Relaxed surfaces of Ru3CoSn (Cm)

Miller indices refer to the conventional cell with roughly a = 13.8 Å, b = 3.9 Å, c = 5.5 Å, beta = 99.5°. A slab's termination, or an adsorbate's site, needn't be the most stable one. Unless it was free, the lattice is the bulk crystal's, which may come from another functional.

A (100) slab (4 Co, 12 Ru and 4 Sn atoms, net moment 3.6 μB), relaxed in r2SCAN with the first 10 atoms held:
20
Lattice="3.9494 0 0 0 5.3999 0 0 0 26.4689" pbc="T T F"
Sn 1.975 5.26 5.898
Ru 1.975 2.559 6.14
Ru 0 1.29 7.369
Ru 0 3.854 7.401
Co 1.975 2.572 8.554
Ru 1.975 5.293 8.776
Ru 0 1.128 9.889
Ru 0 3.937 9.933
Sn 1.975 2.618 11.17
Co 1.975 0.008 11.255
Ru 0 1.747 12.719
Sn 0 4.485 12.777
Ru 1.975 0.485 14.153
Ru 1.975 2.957 14.17
Co 0 1.725 15.279
Ru 0 4.421 15.458
Ru 1.975 0.343 16.643
Ru 1.975 3.091 16.644
Co 0 4.415 17.885
Sn 0 1.713 18.073
